Relaxed point defects in ZnTiO3 (R-3)

Each is one defect in a periodic cell, named by the atoms that it adds and removes. Nearby atoms may have rearranged, and its site needn't be the most stable one. Unless it was free, the lattice is the bulk crystal's, which may come from another functional.

One interstitial Cl atom (ClO48Ti16Zn16, charge +1), loosely relaxed in r2SCAN:
81
Lattice="-5.0711 -8.7833 0 -10.1421 0 0 -5.0711 -2.9278 -9.2494" pbc="T T T"
Ti -15.203 -8.809 -8.961
Ti -7.57 -4.35 -8.994
Ti -10.088 -8.764 -8.901
Ti -12.658 -4.355 -8.914
O -14.214 -10.161 -8.153
O -9.118 -10.161 -8.152
O -16.883 -8.923 -8.175
O -14.482 -7.248 -8.178
O -6.876 -2.837 -8.162
O -11.801 -8.967 -8.135
O -9.41 -7.228 -8.059
O -6.612 -5.751 -8.15
O -11.702 -5.738 -8.103
O -14.36 -4.545 -8.094
O -9.231 -4.54 -8.109
O -11.985 -2.804 -8.106
Zn -5.049 -2.918 -7.35
Zn -12.663 -7.346 -7.344
Zn -7.572 -7.326 -7.312
Zn -10.129 -2.917 -7.323
Zn -17.728 -10.271 -6.579
Zn -12.638 -10.291 -6.545
Zn -15.184 -5.886 -6.533
Zn -10.159 -5.913 -6.519
O -10.751 -10.348 -5.808
O -16.168 -7.47 -5.768
O -13.345 -6.002 -5.755
O -8.309 -5.995 -5.78
O -8.603 -3.065 -5.798
O -15.907 -10.368 -5.728
O -13.503 -8.687 -5.727
O -8.428 -8.681 -5.716
O -11.112 -7.473 -5.727
O -10.975 -4.274 -5.738
O -5.906 -4.273 -5.735
O -13.626 -3.05 -5.72
Ti -7.63 -4.47 -5.013
Ti -15.193 -8.823 -4.922
Ti -10.108 -8.835 -4.917
Ti -12.641 -4.487 -4.916
Ti -4.948 -2.975 -4.456
Ti -12.648 -7.395 -4.389
Ti -7.575 -7.383 -4.366
Ti -10.158 -2.95 -4.391
O -6.881 -2.795 -3.861
O -6.85 -5.849 -3.683
O -11.973 -5.838 -3.566
O -9.16 -4.392 -3.601
O -4.003 -4.408 -3.599
O -11.646 -8.709 -3.511
O -6.596 -8.734 -3.52
O -14.327 -7.568 -3.548
O -9.259 -7.548 -3.532
O -11.805 -3.136 -3.531
O -4.357 -1.459 -3.54
O -9.477 -1.441 -3.542
Zn -10.205 -5.994 -2.764
Zn -5.039 -5.976 -2.762
Zn -2.519 -1.5 -2.71
Zn -7.72 -1.286 -2.652
Cl -6.253 -3.615 -2.382
Zn -15.251 -8.772 -1.92
Zn -10.097 -8.769 -1.931
Zn -12.645 -4.376 -1.935
Zn -8.326 -4.328 -1.839
O -13.4 -8.813 -1.09
O -8.267 -8.848 -1.089
O -10.991 -7.132 -1.119
O -5.895 -7.099 -1.126
O -8.61 -6.019 -1.11
O -13.646 -5.911 -1.108
O -10.766 -4.431 -1.126
O -3.387 -2.751 -1.091
O -8.517 -2.596 -1.074
O -11.135 -1.536 -1.095
O -5.999 -1.377 -0.91
O -5.693 -4.44 -0.838
Ti -12.67 -7.285 -0.299
Ti -7.552 -7.303 -0.271
Ti -10.184 -2.884 -0.195
Ti -5.005 -2.793 -0.149

One interstitial Cl atom (ClO48Ti16Zn16, charge +3), loosely relaxed in r2SCAN:
81
Lattice="-5.0711 -8.7833 0 -10.1421 0 0 -5.0711 -2.9278 -9.2494" pbc="T T T"
Ti -15.232 -8.8 -8.904
Ti -10.112 -8.802 -8.914
Ti -12.677 -4.377 -8.919
O -14.226 -10.16 -8.094
O -9.132 -10.168 -8.134
O -16.906 -8.973 -8.122
O -11.844 -8.933 -8.139
O -9.446 -7.251 -8.105
O -14.489 -7.235 -8.135
O -11.7 -5.806 -8.145
O -6.682 -5.65 -8.078
O -14.358 -4.556 -8.109
O -9.151 -4.563 -8.086
O -6.967 -2.973 -8.078
O -11.995 -2.84 -8.132
Zn -7.592 -7.347 -7.394
Zn -10.175 -2.94 -7.407
Zn -5.037 -2.906 -7.351
Zn -12.675 -7.322 -7.214
Zn -17.754 -10.255 -6.571
Zn -12.686 -10.158 -6.492
Zn -15.125 -5.886 -6.496
Zn -10.21 -5.909 -6.491
Ti -7.595 -4.393 -6.522
O -10.827 -10.314 -5.776
O -16.193 -7.414 -5.766
O -8.3 -5.943 -5.818
O -11.005 -4.225 -5.782
O -5.918 -4.228 -5.791
O -8.598 -3.014 -5.812
O -15.933 -10.305 -5.703
O -13.535 -8.586 -5.683
O -8.472 -8.646 -5.721
O -11.158 -7.424 -5.692
O -13.342 -5.943 -5.688
O -13.636 -3.009 -5.714
Ti -10.186 -8.808 -4.894
Ti -15.21 -8.734 -4.887
Ti -12.659 -4.388 -4.905
Ti -7.667 -7.411 -4.461
Ti -10.176 -2.856 -4.472
Ti -5.034 -2.928 -4.386
Ti -12.674 -7.307 -4.288
O -9.279 -7.464 -3.563
O -9.439 -1.421 -3.562
O -4.353 -1.376 -3.551
O -11.669 -8.672 -3.483
O -6.627 -8.672 -3.544
O -14.378 -7.49 -3.485
O -6.822 -5.94 -3.461
O -11.994 -5.768 -3.478
O -9.377 -4.433 -3.509
Cl -7.674 -4.441 -3.527
O -4.1 -4.31 -3.55
O -11.788 -3.11 -3.548
O -6.612 -2.787 -3.444
Zn -2.515 -1.476 -2.914
Zn -10.213 -5.992 -2.576
Zn -4.976 -5.839 -2.595
Zn -7.666 -1.372 -2.617
Zn -10.156 -8.829 -1.952
Zn -15.219 -8.742 -1.94
Zn -12.638 -4.405 -1.949
O -13.379 -8.87 -1.084
O -8.315 -8.83 -1.125
O -10.975 -7.176 -1.06
O -13.655 -5.938 -1.069
O -5.7 -4.475 -1.06
Zn -7.592 -4.385 -1.066
O -3.392 -2.792 -1.133
O -8.49 -2.715 -1.061
O -11.098 -1.555 -1.146
O -5.928 -7.187 -1.006
O -8.618 -5.988 -1.048
O -10.868 -4.452 -0.992
O -6.007 -1.531 -0.981
Ti -12.677 -7.326 -0.281
Ti -7.606 -7.323 -0.196
Ti -10.151 -2.922 -0.202
Ti -5.054 -2.921 -0.201
Ti -2.529 -1.458 -0.064

One interstitial Cl atom (ClO48Ti16Zn16, charge +5), loosely relaxed in r2SCAN:
81
Lattice="-5.0711 -8.7833 0 -10.1421 0 0 -5.0711 -2.9278 -9.2494" pbc="T T T"
Ti -15.238 -8.806 -8.914
Ti -10.108 -8.795 -8.913
Ti -12.682 -4.362 -8.913
O -11.869 -8.88 -8.173
O -14.433 -7.242 -8.17
O -11.73 -5.841 -8.168
O -14.212 -10.151 -8.118
O -9.147 -10.16 -8.108
O -16.902 -8.958 -8.108
O -9.457 -7.237 -8.117
O -6.681 -5.641 -8.139
O -14.362 -4.574 -8.119
O -9.152 -4.567 -8.141
O -6.982 -2.97 -8.141
O -11.984 -2.846 -8.108
Zn -7.583 -7.309 -7.465
Zn -10.144 -2.953 -7.469
Zn -5.09 -2.914 -7.466
Zn -12.68 -7.324 -7.052
Zn -17.749 -10.249 -6.592
Ti -7.605 -4.394 -6.591
Zn -12.727 -10.141 -6.527
Zn -10.209 -5.957 -6.525
Zn -15.092 -5.866 -6.524
O -8.299 -5.94 -5.866
O -5.917 -4.218 -5.867
O -8.6 -3.017 -5.87
O -15.934 -10.274 -5.692
O -10.899 -10.349 -5.741
O -8.49 -8.665 -5.693
O -16.187 -7.344 -5.737
O -10.938 -4.271 -5.738
O -13.605 -3.026 -5.693
O -13.539 -8.58 -5.637
O -11.157 -7.443 -5.64
O -13.333 -5.944 -5.638
Ti -10.223 -8.866 -4.859
Ti -15.24 -8.674 -4.859
Ti -12.564 -4.424 -4.861
Ti -7.736 -7.4 -4.541
Ti -4.94 -3.004 -4.54
Ti -10.142 -2.779 -4.543
Ti -12.676 -7.32 -4.237
O -6.658 -8.612 -3.561
O -9.283 -7.447 -3.557
O -6.887 -5.581 -3.568
O -8.995 -4.424 -3.565
O -4.124 -4.319 -3.556
O -6.942 -3.178 -3.57
O -11.737 -3.103 -3.565
O -4.424 -1.464 -3.563
O -9.412 -1.418 -3.554
O -11.688 -8.727 -3.454
O -14.39 -7.473 -3.457
O -11.952 -5.764 -3.456
Cl -7.607 -4.394 -3
Zn -2.533 -1.464 -2.986
Zn -10.178 -5.972 -2.555
Zn -4.959 -5.835 -2.554
Zn -7.685 -1.377 -2.556
Zn -10.176 -8.826 -1.931
Zn -15.23 -8.737 -1.931
Zn -12.624 -4.404 -1.939
O -8.322 -8.828 -1.187
O -3.403 -2.798 -1.185
O -11.089 -1.558 -1.189
O -8.603 -5.976 -1.075
O -5.735 -4.465 -1.075
O -8.475 -2.737 -1.074
O -6.058 -1.566 -1.051
O -13.403 -8.859 -1.043
O -10.979 -7.182 -1.041
O -5.929 -7.148 -1.049
O -13.645 -5.924 -1.045
O -10.829 -4.468 -1.049
Zn -7.603 -4.394 -0.386
Ti -12.677 -7.321 -0.265
Ti -7.618 -7.34 -0.254
Ti -10.149 -2.913 -0.255
Ti -5.049 -2.929 -0.255
Ti -2.536 -1.465 -0.131

One interstitial Cl atom (ClO48Ti16Zn16, atomic moments summing to 0.9 μB), loosely relaxed in r2SCAN:
81
Lattice="-5.0711 -8.7833 0 -10.1421 0 0 -5.0711 -2.9278 -9.2494" pbc="T T T"
Ti -15.222 -8.795 -8.997
Ti -7.596 -4.443 -9.006
Ti -10.162 -8.83 -8.876
Ti -12.665 -4.318 -8.943
O -14.275 -10.186 -8.198
O -16.909 -8.91 -8.196
O -14.461 -7.257 -8.213
O -6.59 -5.787 -8.175
O -14.374 -4.557 -8.17
O -6.898 -2.904 -8.193
O -11.992 -2.763 -8.154
O -9.15 -10.175 -8.132
O -9.404 -7.258 -8.113
O -9.271 -4.547 -8.139
O -11.845 -9.122 -7.998
O -11.695 -5.562 -7.946
Zn -12.617 -7.327 -7.417
Zn -5.074 -2.956 -7.355
Zn -7.582 -7.312 -7.309
Zn -10.152 -2.93 -7.31
Zn -17.737 -10.25 -6.583
Zn -15.166 -5.901 -6.594
Zn -12.623 -10.297 -6.484
Zn -10.124 -5.872 -6.477
O -10.7 -10.325 -5.813
O -11.09 -7.464 -5.753
O -16.161 -7.434 -5.755
O -13.334 -6.008 -5.788
O -8.29 -5.948 -5.768
O -5.881 -4.284 -5.781
O -13.624 -3.039 -5.784
O -8.633 -3.046 -5.84
O -15.921 -10.337 -5.722
O -13.507 -8.679 -5.721
O -8.408 -8.641 -5.722
O -10.93 -4.23 -5.705
Ti -12.663 -4.452 -4.998
Ti -7.584 -4.366 -4.989
Ti -15.189 -8.814 -4.923
Ti -10.087 -8.811 -4.912
Ti -12.627 -7.376 -4.4
Ti -7.575 -7.325 -4.375
Ti -10.148 -2.944 -4.355
Ti -5.021 -2.941 -4.436
O -6.876 -2.794 -3.996
O -3.937 -4.411 -3.708
O -14.305 -7.545 -3.552
O -11.934 -5.83 -3.594
O -6.878 -5.781 -3.634
O -11.642 -8.715 -3.528
O -6.59 -8.679 -3.512
O -9.256 -7.507 -3.545
O -9.109 -4.315 -3.535
O -11.805 -3.104 -3.532
O -9.456 -1.405 -3.541
O -4.337 -1.44 -3.542
Zn -5.025 -6 -2.804
Zn -10.156 -5.902 -2.749
Zn -2.51 -1.467 -2.719
Zn -7.63 -1.439 -2.707
Cl -5.718 -3.833 -2.154
Zn -12.667 -4.376 -1.986
Zn -15.241 -8.766 -1.932
Zn -10.141 -8.774 -1.932
Zn -7.924 -4.413 -1.856
O -8.301 -8.881 -1.119
O -13.413 -8.798 -1.102
O -11.041 -7.134 -1.145
O -5.943 -7.077 -1.09
O -8.638 -6.032 -1.126
O -13.759 -5.87 -1.096
O -10.815 -4.451 -1.14
O -8.463 -2.67 -1.13
O -11.133 -1.554 -1.133
O -3.391 -2.796 -1.033
O -6.056 -1.444 -0.969
Ti -12.703 -7.262 -0.314
Ti -10.139 -2.907 -0.291
Ti -7.625 -7.37 -0.241
O -6.349 -4.429 -0.233
Ti -5.086 -2.87 -0.103

One interstitial Cl atom (ClO48Ti16Zn16, charge +2, atomic moments summing to 0.9 μB), loosely relaxed in r2SCAN:
81
Lattice="-5.0711 -8.7833 0 -10.1421 0 0 -5.0711 -2.9278 -9.2494" pbc="T T T"
Ti -15.231 -8.786 -8.904
Ti -10.127 -8.812 -8.921
Ti -12.666 -4.382 -8.923
O -14.231 -10.161 -8.095
O -9.139 -10.174 -8.144
O -16.912 -8.981 -8.132
O -11.834 -8.952 -8.117
O -9.445 -7.263 -8.12
O -14.499 -7.229 -8.12
O -11.685 -5.792 -8.114
O -6.675 -5.642 -8.085
O -14.35 -4.554 -8.107
O -9.149 -4.546 -8.073
O -6.969 -2.973 -8.056
O -11.989 -2.838 -8.139
Zn -7.59 -7.35 -7.414
Zn -10.183 -2.92 -7.352
Zn -5.02 -2.913 -7.316
Zn -12.679 -7.325 -7.241
Zn -17.741 -10.256 -6.563
Zn -12.682 -10.174 -6.488
Zn -15.146 -5.898 -6.463
Zn -10.231 -5.888 -6.484
Ti -7.609 -4.384 -6.515
O -8.3 -5.993 -5.907
O -16.187 -7.472 -5.825
O -5.925 -4.222 -5.799
O -8.595 -3.024 -5.779
O -15.92 -10.312 -5.728
O -10.844 -10.312 -5.738
O -8.462 -8.66 -5.709
O -13.519 -8.588 -5.707
O -11.15 -7.422 -5.695
O -13.35 -5.932 -5.693
O -11.005 -4.215 -5.742
O -13.657 -2.996 -5.736
Ti -15.195 -8.774 -4.916
Ti -10.17 -8.8 -4.881
Ti -12.707 -4.35 -4.908
Ti -7.618 -7.408 -4.474
Ti -10.176 -2.894 -4.396
Ti -12.669 -7.298 -4.303
Ti -5.133 -2.924 -4.336
O -6.498 -5.992 -3.683
O -6.62 -8.685 -3.556
O -9.245 -7.423 -3.573
Cl -7.771 -4.824 -3.558
O -9.455 -1.384 -3.558
O -11.662 -8.657 -3.478
O -14.346 -7.516 -3.495
O -12.021 -5.761 -3.479
O -4.086 -4.276 -3.544
O -11.85 -3.067 -3.55
O -4.384 -1.349 -3.529
O -6.611 -2.808 -3.358
O -9.514 -4.26 -3.327
Zn -2.552 -1.444 -2.915
Zn -7.686 -1.388 -2.655
Zn -10.236 -5.958 -2.601
Zn -4.89 -5.837 -2.599
Zn -15.217 -8.738 -1.956
Zn -12.632 -4.373 -1.958
Zn -10.173 -8.826 -1.94
Zn -7.579 -4.352 -1.297
O -13.367 -8.869 -1.091
O -8.313 -8.822 -1.126
O -10.972 -7.162 -1.075
O -13.648 -5.935 -1.078
O -3.396 -2.782 -1.118
O -11.09 -1.542 -1.13
O -5.939 -7.188 -1.004
O -8.612 -5.964 -1.014
O -5.704 -4.478 -1.048
O -10.897 -4.441 -0.951
O -8.48 -2.712 -1.039
O -5.999 -1.531 -0.956
Ti -12.673 -7.329 -0.283
Ti -7.617 -7.31 -0.189
Ti -10.144 -2.914 -0.186
Ti -5.053 -2.931 -0.187
Ti -2.523 -1.453 -0.054

One interstitial Cl atom (ClO48Ti16Zn16, charge +4, atomic moments summing to 0.9 μB), loosely relaxed in r2SCAN:
81
Lattice="-5.0711 -8.7833 0 -10.1421 0 0 -5.0711 -2.9278 -9.2494" pbc="T T T"
Ti -12.622 -4.502 -8.967
Ti -7.55 -4.443 -8.956
Ti -15.202 -8.813 -8.91
O -11.798 -2.952 -8.292
O -9.199 -10.208 -8.246
O -16.897 -8.955 -8.169
O -11.713 -8.976 -8.193
O -9.41 -7.393 -8.228
O -9.241 -4.674 -8.15
O -14.212 -10.194 -8.099
O -14.506 -7.264 -8.118
O -11.631 -5.856 -8.132
O -6.555 -5.779 -8.118
O -14.284 -4.592 -8.11
O -6.938 -2.876 -8.1
Zn -5.097 -3.007 -7.503
Zn -12.677 -7.387 -7.429
Zn -7.556 -7.322 -7.373
Zn -10.016 -3.056 -7.366
Zn -10.069 -8.859 -6.941
Zn -15.162 -5.873 -6.566
Zn -12.658 -10.311 -6.503
Zn -10.142 -5.872 -6.545
Cl -17.567 -10.459 -6.354
O -8.287 -5.926 -5.756
O -16.139 -10.381 -5.745
O -10.758 -10.283 -5.669
O -13.522 -8.673 -5.724
O -11.068 -7.488 -5.691
O -16.187 -7.426 -5.717
O -13.322 -5.945 -5.717
O -10.943 -4.232 -5.699
O -5.845 -4.173 -5.748
O -8.632 -3.029 -5.708
O -13.338 -2.81 -5.717
O -8.579 -8.482 -5.627
Ti -7.577 -4.428 -4.964
Ti -15.156 -8.663 -4.771
Ti -12.535 -4.553 -4.757
Ti -12.597 -7.399 -4.477
Ti -10.078 -8.778 -4.393
Ti -7.568 -7.32 -4.358
Ti -5.169 -2.91 -4.355
Ti -10.069 -3.055 -4.263
O -4.033 -4.254 -3.672
O -6.626 -8.732 -3.56
O -14.342 -7.478 -3.581
O -11.901 -5.851 -3.558
O -6.874 -5.749 -3.588
O -9.465 -1.408 -3.585
O -9.095 -4.37 -3.49
O -11.764 -3.163 -3.461
O -6.762 -3.064 -3.543
O -11.721 -8.706 -3.436
O -9.218 -7.464 -3.373
O -4.309 -1.439 -3.443
Zn -5.013 -5.791 -2.962
Zn -10.112 -5.881 -2.561
Zn -7.647 -1.487 -2.627
Zn -2.461 -1.514 -2.63
Zn -15.181 -8.852 -1.882
Zn -12.608 -4.397 -1.862
Zn -7.598 -4.436 -1.938
Zn -10.121 -8.833 -1.569
O -5.955 -7.234 -1.197
O -13.592 -6.014 -1.234
O -5.713 -4.495 -1.246
O -13.355 -8.91 -1.093
O -8.257 -8.906 -1.055
O -10.961 -7.159 -1.075
O -10.792 -4.501 -1.078
O -8.42 -2.808 -1.089
O -3.335 -2.811 -1.083
O -6.018 -1.657 -1.101
O -11.089 -1.586 -1.069
O -8.55 -5.955 -1.033
Ti -10.103 -2.974 -0.26
Ti -5 -2.986 -0.26
Ti -12.634 -7.397 -0.243
Ti -7.617 -7.343 -0.231
Ti -5.035 -5.925 -0.184

One interstitial Cl atom (ClO114Ti38Zn38, charge -1), relaxed in r2SCAN:
191
Lattice="7.6066 10.2472 4.6247 12.6776 -1.4639 -4.6247 -5.0711 11.7111 -4.6247" pbc="T T T"
O 8.453 8.617 -8.164
O 5.781 10.331 -8.168
O 8.602 11.821 -8.143
Zn 7.61 10.253 -7.335
Zn 7.603 7.317 -6.579
Zn 5.082 11.714 -6.573
Zn 10.103 11.72 -6.538
O 11.569 5.702 -5.867
O 9.257 4.519 -5.732
O 6.613 5.763 -5.744
O 4.366 7.243 -5.713
O 9.417 7.243 -5.732
O 6.741 8.927 -5.742
O 11.838 8.926 -5.723
O 1.688 8.97 -5.667
O 9.162 10.133 -5.744
O 4.095 10.173 -5.725
O 1.836 11.63 -5.716
O 6.912 11.602 -5.724
O 11.94 11.649 -5.714
O 4.213 13.331 -5.737
O 9.265 13.407 -5.704
O 6.597 14.462 -5.712
O 11.59 14.601 -5.698
Ti 12.666 4.436 -4.962
Ti 7.59 4.38 -4.915
Ti -0.016 8.778 -4.874
Ti 5.059 8.794 -4.913
Ti 10.145 8.765 -4.913
Ti 2.557 13.154 -4.899
Ti 12.618 13.201 -4.9
Ti 7.599 13.104 -4.831
O 8.875 16.036 -4.767
Ti 10.105 17.582 -4.716
Ti 12.677 1.484 -4.374
Ti 10.127 5.845 -4.384
Ti 5.075 5.857 -4.352
Ti -2.539 10.236 -4.35
Ti 7.599 10.184 -4.364
Ti 12.681 19.009 -4.353
Ti 2.516 10.246 -4.328
Ti 12.682 10.25 -4.341
Ti 5.077 14.628 -4.344
Ti 10.073 14.638 -4.239
O 13.33 6.03 -4.058
O 13.372 3.022 -3.592
O 10.815 7.381 -3.554
O 8.326 11.674 -3.553
O 15.906 16.16 -3.55
O 8.589 0.084 -3.533
O 10.998 1.302 -3.542
O 8.31 3 -3.532
O 6.064 4.487 -3.535
O 11.155 4.494 -3.53
O 3.382 5.697 -3.545
O 8.466 5.678 -3.547
O 0.691 7.374 -3.532
O 5.781 7.385 -3.536
O 8.591 8.832 -3.533
O -1.565 8.871 -3.528
O 3.529 8.873 -3.546
O 13.673 8.882 -3.517
O 0.844 10.086 -3.506
O 5.917 10.062 -3.525
O 10.995 10.068 -3.528
O -1.845 11.772 -3.526
O 3.233 11.787 -3.517
O 13.369 11.792 -3.538
O 0.986 13.243 -3.522
O 6.011 13.218 -3.541
O 11.132 13.238 -3.472
O -1.647 14.434 -3.538
O 3.397 14.474 -3.529
O 13.516 14.472 -3.54
O 5.836 16.166 -3.548
O 10.917 16.178 -3.465
O 13.688 17.662 -3.519
O 11.021 18.887 -3.471
O 8.441 14.188 -3.327
O 8.598 17.893 -3.287
Zn 15.241 2.813 -2.773
Zn 7.715 16.075 -2.838
Zn 5.082 2.93 -2.71
Zn 10.144 2.915 -2.723
Zn -2.554 7.296 -2.735
Zn 2.536 7.322 -2.734
Zn 7.61 7.294 -2.692
Zn 12.644 7.334 -2.698
Zn -0.022 11.698 -2.682
Zn 5.064 11.691 -2.68
Zn 10.132 11.693 -2.676
Zn 15.204 11.712 -2.698
Zn 2.543 16.108 -2.705
Zn 12.713 16.106 -2.684
Zn 10.138 20.507 -2.669
Cl 14.652 5.078 -2.24
Zn 5.08 8.794 -1.951
Zn -0.027 17.579 -1.98
Zn 5.061 -0.008 -1.923
Zn 2.547 4.362 -1.944
Zn 7.647 4.363 -1.94
Zn 0.006 8.733 -1.87
Zn 10.145 8.795 -1.941
Zn 15.212 8.782 -1.924
Zn 2.514 13.183 -1.931
Zn 12.659 13.167 -1.937
Zn 17.742 13.163 -1.949
Zn 5.101 17.555 -1.948
Zn 12.498 4.346 -1.775
Zn 7.606 13.159 -1.828
Zn 10.136 17.578 -1.83
O 4.426 4.267 -1.187
O 4.108 7.236 -1.169
O 1.924 8.747 -1.217
O 4.224 1.599 -1.1
O 1.564 2.824 -1.102
O 6.652 2.814 -1.106
O -0.71 4.3 -1.142
O 9.486 4.32 -1.106
O 1.709 5.973 -1.132
O 6.842 6.013 -1.127
O 11.838 6.093 -1.107
O 9.188 7.246 -1.102
O 6.913 8.704 -1.104
O 11.975 8.747 -1.093
O 17.052 8.7 -1.112
O 4.228 10.42 -1.106
O 9.286 10.408 -1.09
O 14.358 10.425 -1.104
O 1.541 11.631 -1.092
O 6.627 11.616 -1.096
O 11.684 11.632 -1.083
O 16.765 11.615 -1.105
O 4.347 13.089 -1.099
O 9.455 13.073 -1.05
O 14.502 13.096 -1.113
O 1.628 14.805 -1.107
O 6.722 14.799 -1.104
O 11.825 14.786 -1.079
O 4.064 16.009 -1.13
O 9.142 15.985 -1.131
O 1.807 17.491 -1.118
O 6.896 17.496 -1.076
O 4.214 19.176 -1.104
O 6.615 20.396 -1.088
O 16.91 6.016 -1.011
O 14.243 7.355 -0.92
Ti 5.092 5.83 -0.393
Ti 2.542 1.445 -0.281
Ti 10.157 5.885 -0.274
Ti 2.538 10.244 -0.296
Ti 7.606 10.23 -0.273
Ti 17.756 10.233 -0.288
Ti 12.675 10.276 -0.273
Ti 5.052 14.637 -0.298
Ti 10.144 14.633 -0.267
Ti 2.534 19.018 -0.297
Ti 2.55 7.306 0.207
Ti 7.582 16.091 0.237
Ti 5.116 2.906 0.254
Ti 7.608 7.306 0.273
Ti 12.694 7.393 0.335
Ti 5.061 11.707 0.282
Ti 10.132 11.713 0.303
Ti 15.221 11.704 0.269
Ti 2.509 16.089 0.253
O 3.695 5.811 0.88
O 5.828 4.432 1.047
O 8.612 5.938 1.089
O 5.936 7.155 1.073
O 10.975 7.164 1.109
O 3.25 8.843 1.051
O 8.306 8.855 1.095
O 6.046 10.325 1.093
O 11.113 10.341 1.109
O 3.388 11.543 1.105
O 8.444 11.547 1.108
O 13.538 11.583 1.085
O 5.76 13.245 1.085
O 10.835 13.252 1.121
O 3.491 14.722 1.077
O 8.576 14.723 1.075
O 5.899 15.915 1.06
O 13.357 8.949 1.153
Zn 5.069 8.771 1.934
Zn 10.138 8.782 1.941
Zn 7.595 13.184 1.932
Zn 7.601 10.24 2.687
O 6.626 8.686 3.511
O 9.436 10.164 3.522
O 6.753 11.865 3.514

One interstitial P atom (O48PTi16Zn16, charge -1), loosely relaxed in r2SCAN:
81
Lattice="-5.0711 -8.7833 0 -10.1421 0 0 -5.0711 -2.9278 -9.2494" pbc="T T T"
Ti -10.116 -8.778 -8.992
Ti -15.217 -8.736 -8.997
Ti -7.54 -4.349 -8.985
Ti -12.645 -4.321 -8.892
O -11.961 -6.12 -8.382
O -9.2 -4.438 -8.275
O -14.192 -10.096 -8.16
O -16.874 -8.849 -8.185
O -9.386 -7.221 -8.152
O -9.159 -10.112 -8.143
O -11.782 -8.968 -8.144
O -14.566 -7.218 -8.142
O -6.602 -5.732 -8.138
O -14.382 -4.517 -8.15
O -6.872 -2.815 -8.144
O -11.954 -2.584 -8.15
Zn -10.068 -2.852 -7.384
Zn -7.503 -7.297 -7.31
Zn -5.046 -2.892 -7.299
Zn -12.808 -7.502 -7.241
P -11.54 -4.981 -6.957
Zn -15.249 -5.819 -6.555
Zn -12.635 -10.278 -6.537
Zn -17.747 -10.226 -6.535
Zn -9.93 -6.345 -6.423
O -10.832 -10.364 -5.685
O -15.937 -10.202 -5.676
O -13.534 -8.691 -5.684
O -8.485 -8.611 -5.696
O -11.203 -7.621 -5.662
O -16.213 -7.384 -5.688
O -8.239 -5.928 -5.688
O -5.955 -4.222 -5.688
O -11.014 -3.848 -5.679
O -13.698 -2.998 -5.703
O -8.592 -2.985 -5.717
O -13.59 -6.11 -5.545
Ti -15.221 -8.745 -4.858
Ti -12.709 -4.438 -4.941
Ti -7.645 -4.333 -4.863
Ti -10.136 -8.867 -4.798
Ti -12.692 -7.348 -4.301
Ti -7.592 -7.301 -4.302
Ti -5.071 -2.978 -4.33
Ti -10.194 -2.865 -4.272
O -11.914 -5.782 -3.607
O -6.635 -8.675 -3.487
O -9.295 -7.47 -3.515
O -6.922 -5.766 -3.479
O -9.187 -4.281 -3.531
O -4.099 -4.341 -3.535
O -6.77 -3.087 -3.497
O -4.385 -1.429 -3.468
O -9.445 -1.343 -3.487
O -11.687 -8.729 -3.42
O -14.352 -7.518 -3.419
O -11.861 -3.086 -3.447
Zn -5.068 -5.859 -2.683
Zn -10.12 -5.835 -2.684
Zn -2.539 -1.442 -2.669
Zn -7.621 -1.463 -2.637
Zn -15.183 -8.765 -1.907
Zn -10.142 -8.772 -1.884
Zn -12.653 -4.363 -1.945
Zn -7.556 -4.338 -1.876
O -13.362 -8.821 -1.053
O -8.267 -8.802 -1.127
O -10.963 -7.104 -1.127
O -5.894 -7.129 -1.088
O -13.634 -5.881 -1.094
O -8.549 -5.888 -1.095
O -10.809 -4.43 -1.114
O -5.696 -4.444 -1.135
O -3.376 -2.758 -1.11
O -8.472 -2.706 -1.143
O -11.1 -1.528 -1.112
O -6.032 -1.516 -0.999
Ti -12.644 -7.286 -0.286
Ti -7.592 -7.274 -0.278
Ti -10.099 -2.889 -0.281
Ti -5.017 -2.914 -0.263
